Relaxed crystal structures

Sc2TiCo2 (I4/mmm), relaxed in PBEsol:
{"group": "I4/mmm", "cell": {"a": 2.948, "c": 18.227}, "sites": [["Ti", "2a", 0, 0, 0], ["Co", "4e", 0, 0, 0.4228], ["Sc", "4e", 0, 0, 0.1703]]}

BaCo2As2 (I4/mmm), relaxed in PBEsol:
{"group": "I4/mmm", "cell": {"a": 3.862, "c": 12.576}, "sites": [["Ba", "2a", 0, 0, 0], ["Co", "4d", 0, 0.5, 0.25], ["As", "4e", 0, 0, 0.3488]]}

LaY2Co2 (C2/m), relaxed in PBEsol:
{"group": "C2/m", "cell": {"a": 13.233, "b": 3.782, "c": 9.556, "beta": 113.41}, "sites": [["Y", "4i", 0.1302, 0, 0.9928], ["La", "4i", 0.3839, 0, 0.327], ["Y", "4i", 0.1323, 0, 0.3574], ["Co", "4i", 0.541, 0, 0.1349], ["Co", "4i", 0.741, 0, 0.2348]]}

Y2Co2I (P63/mmc), relaxed in r2SCAN:
{"group": "P6_3/mmc", "cell": {"a": 3.989, "c": 16.996}, "sites": [["Y", "4e", 0, 0, 0.1051], ["Co", "4f", "1/3", "2/3", 0.5043], ["I", "2c", "1/3", "2/3", 0.25]]}
